Relaxed structures from a DFT study of gaseous dmp; name: 3-dimethylaminopropyl radical

They can include metastable forms and fragments. An ion may have rearranged or come apart. Learned potentials proposed many of the starting structures.

The neutral form of the molecule with SMILES [CH2]CCN(C)C (5 C, 12 H and 1 N atoms, doublet), relaxed in ωB97X-D3(BJ):
18
pbc="F F F"
C 1.717 0.996 -1.371
C 1.205 -0.395 -1.211
C 0.607 -0.679 0.17
N -0.441 0.256 0.561
C -0.81 0.069 1.953
C -1.608 0.182 -0.301
H 2.344 1.26 -2.227
H 1.37 1.789 -0.702
H 2.015 -1.126 -1.391
H 0.456 -0.623 -1.998
H 0.238 -1.73 0.199
H 1.41 -0.603 0.922
H -1.554 0.825 2.248
H -1.243 -0.936 2.153
H 0.076 0.193 2.595
H -2.073 -0.829 -0.308
H -1.344 0.448 -1.335
H -2.365 0.903 0.043

The cation of the molecule with SMILES [CH2]CCN(C)C (5 C, 12 H and 1 N atoms, charge +1, singlet), relaxed in ωB97X-D3(BJ):
18
pbc="F F F"
C 1.744 -0.981 0.166
C 1.416 0.439 -0.285
C 0.058 0.566 -0.974
N -1.056 0.098 -0.105
C -1.304 0.883 1.116
C -1.739 -0.936 -0.389
H 1.696 -1.692 -0.675
H 2.762 -1.028 0.578
H 1.484 1.149 0.555
H 2.157 0.787 -1.023
H 0.021 -0.038 -1.891
H -0.17 1.611 -1.234
H -2.206 0.515 1.619
H -0.435 0.784 1.781
H -1.429 1.937 0.832
H -2.543 -1.26 0.278
H 1.062 -1.338 0.956
H -1.519 -1.496 -1.303

The anion of the molecule with SMILES [CH2]CCN(C)C (5 C, 12 H and 1 N atoms, charge -1, singlet), relaxed in ωB97X-D3(BJ):
18
pbc="F F F"
C 2.732 -0.041 -0.945
C 1.423 -0.635 -0.425
C 0.341 0.441 -0.288
N -1.028 -0.05 -0.03
C -1.973 1.046 -0.026
C -1.117 -0.8 1.206
H 3.571 -0.752 -0.785
H 2.659 0.14 -2.042
H 0.959 -1.457 -1.034
H 1.605 -1.08 0.574
H 0.306 1.01 -1.233
H 0.654 1.161 0.501
H -1.919 1.59 -0.983
H -1.78 1.783 0.79
H -3.003 0.667 0.098
H -0.825 -0.193 2.097
H -0.455 -1.676 1.165
H -2.151 -1.153 1.359

The neutral form of the molecule with SMILES C=CCN(C)C (5 C, 11 H and 1 N atoms, singlet), relaxed in ωB97X-D3(BJ):
17
pbc="F F F"
C 2.357 -1.222 -0.555
C 1.568 -0.651 0.355
C 0.658 0.518 0.09
N -0.71 0.26 0.527
C -1.507 1.474 0.512
C -1.34 -0.789 -0.258
H 3.019 -2.055 -0.298
H 2.375 -0.873 -1.594
H 1.559 -1.024 1.387
H 0.705 0.796 -0.988
H 1.028 1.387 0.661
H -2.515 1.263 0.899
H -1.045 2.236 1.159
H -1.615 1.906 -0.508
H -1.453 -0.509 -1.329
H -2.341 -1.005 0.147
H -0.742 -1.711 -0.209

The cation of the molecule with SMILES C=CCN(C)C (5 C, 11 H and 1 N atoms, charge +1, doublet), relaxed in ωB97X-D3(BJ):
17
pbc="F F F"
C 1.807 -1.864 -0.453
C 1.447 -0.729 0.147
C 0.725 0.389 -0.572
N -0.601 0.576 0.012
C -0.888 1.773 0.765
C -1.592 -0.467 -0.094
H 1.59 -2.059 -1.509
H 2.358 -2.637 0.092
H 1.688 -0.548 1.201
H 0.581 0.137 -1.637
H 1.265 1.344 -0.497
H -1.915 1.752 1.15
H -0.168 1.848 1.599
H -0.736 2.65 0.113
H -2.51 -0.038 -0.531
H -1.838 -0.832 0.919
H -1.213 -1.293 -0.706

The neutral form of the molecule with SMILES [CH]CCN(C)C (5 C, 11 H and 1 N atoms, triplet), relaxed in ωB97X-D3(BJ):
17
pbc="F F F"
C 2.355 0.689 0.861
C 1.693 0.779 -0.452
C 0.62 -0.302 -0.676
N -0.414 -0.315 0.351
C -1.25 -1.498 0.227
C -1.222 0.893 0.346
H 1.982 0.543 1.879
H 2.446 0.68 -1.256
H 1.251 1.786 -0.599
H 0.181 -0.167 -1.691
H 1.112 -1.288 -0.666
H -1.806 -1.533 -0.736
H -0.63 -2.405 0.296
H -1.986 -1.523 1.046
H -1.745 1.054 -0.623
H -0.603 1.777 0.555
H -1.984 0.828 1.138

The anion of the molecule with SMILES [CH]CCN(C)C (5 C, 11 H and 1 N atoms, charge -1, doublet), relaxed in ωB97X-D3(BJ):
17
pbc="F F F"
C 3.065 -0.34 0.055
C 1.708 0.202 0.497
C 0.557 -0.493 -0.231
N -0.801 -0.202 0.269
C -1.157 1.194 0.122
C -1.779 -1.042 -0.386
H 3.821 0.25 0.643
H 1.523 0.072 1.592
H 1.63 1.303 0.321
H 0.72 -1.579 -0.136
H 0.625 -0.26 -1.319
H -0.454 1.827 0.682
H -1.143 1.53 -0.943
H -2.172 1.369 0.52
H -1.837 -0.861 -1.487
H -2.784 -0.867 0.038
H -1.522 -2.103 -0.237
